Relaxed surfaces of Co (P63/mmc)

Miller indices refer to the conventional cell with roughly a = 2.5 Å, c = 4.1 Å. A slab's termination, or an adsorbate's site, needn't be the most stable one. Unless it was free, the lattice is the bulk crystal's, which may come from another functional.

A (0001) slab with O added as an adsorbate (Co42O, net moment 71.3 μB), relaxed in RPBE with the first 21 atoms held:
43
Lattice="-1.2585 6.5395 0 -6.2926 2.1798 0 0 0 24.2006" pbc="T T F"
Co -1.259 0.727 5.802
Co -5.034 2.906 5.802
Co -2.517 2.906 5.802
Co -6.293 5.086 5.802
Co -3.776 5.086 5.802
Co -1.259 5.086 5.802
Co -5.034 7.266 5.802
Co -2.517 1.453 7.768
Co -6.293 3.633 7.768
Co -3.776 3.633 7.768
Co -1.259 3.633 7.768
Co -5.034 5.813 7.768
Co -2.517 5.813 7.768
Co -6.293 7.993 7.768
Co -1.259 0.727 9.849
Co -5.034 2.906 9.849
Co -2.517 2.906 9.849
Co -6.293 5.086 9.849
Co -3.776 5.086 9.849
Co -1.259 5.086 9.849
Co -5.034 7.266 9.849
Co -3.776 3.633 11.848
Co -2.517 1.453 11.857
Co -6.293 3.633 11.857
Co -1.259 3.635 11.857
Co -5.035 5.811 11.857
Co -2.517 5.813 11.857
Co -6.291 7.993 11.857
Co -1.259 0.727 13.937
Co -5.041 2.91 13.924
Co -2.517 2.899 13.924
Co -6.296 5.079 13.927
Co -3.769 5.09 13.924
Co -1.263 5.093 13.927
Co -5.026 7.266 13.927
Co -3.776 3.633 15.861
Co -1.265 3.674 15.866
Co -5.067 5.787 15.866
Co -6.254 7.978 15.866
Co -2.552 1.483 15.976
Co -6.249 3.648 15.976
Co -2.526 5.768 15.976
O -1.259 0.727 17.103

A (0001) slab with O added as an adsorbate (Co42O, net moment 71.4 μB), relaxed in RPBE with the first 21 atoms held:
43
Lattice="-1.2585 6.5395 0 -6.2926 2.1798 0 0 0 24.2006" pbc="T T F"
Co -1.259 0.727 5.802
Co -5.034 2.906 5.802
Co -2.517 2.906 5.802
Co -6.293 5.086 5.802
Co -3.776 5.086 5.802
Co -1.259 5.086 5.802
Co -5.034 7.266 5.802
Co -2.517 1.453 7.768
Co -6.293 3.633 7.768
Co -3.776 3.633 7.768
Co -1.259 3.633 7.768
Co -5.034 5.813 7.768
Co -2.517 5.813 7.768
Co -6.293 7.993 7.768
Co -1.259 0.727 9.849
Co -5.034 2.906 9.849
Co -2.517 2.906 9.849
Co -6.293 5.086 9.849
Co -3.776 5.086 9.849
Co -1.259 5.086 9.849
Co -5.034 7.266 9.849
Co -2.512 1.447 11.858
Co -6.294 3.632 11.859
Co -3.783 3.632 11.858
Co -1.256 3.64 11.858
Co -5.034 5.813 11.853
Co -2.516 5.812 11.859
Co -6.293 7.994 11.859
Co -2.517 2.906 13.878
Co -6.285 5.071 13.905
Co -3.767 5.1 13.905
Co -5.051 7.267 13.905
Co -1.253 0.726 13.958
Co -5.037 2.902 13.958
Co -1.261 5.091 13.958
Co -2.559 1.471 15.847
Co -1.253 3.588 15.847
Co -3.74 3.66 15.847
Co -5.034 5.813 15.865
Co -6.277 3.671 16.008
Co -2.558 5.807 16.008
Co -6.267 7.961 16.008
O 0 0 17.153
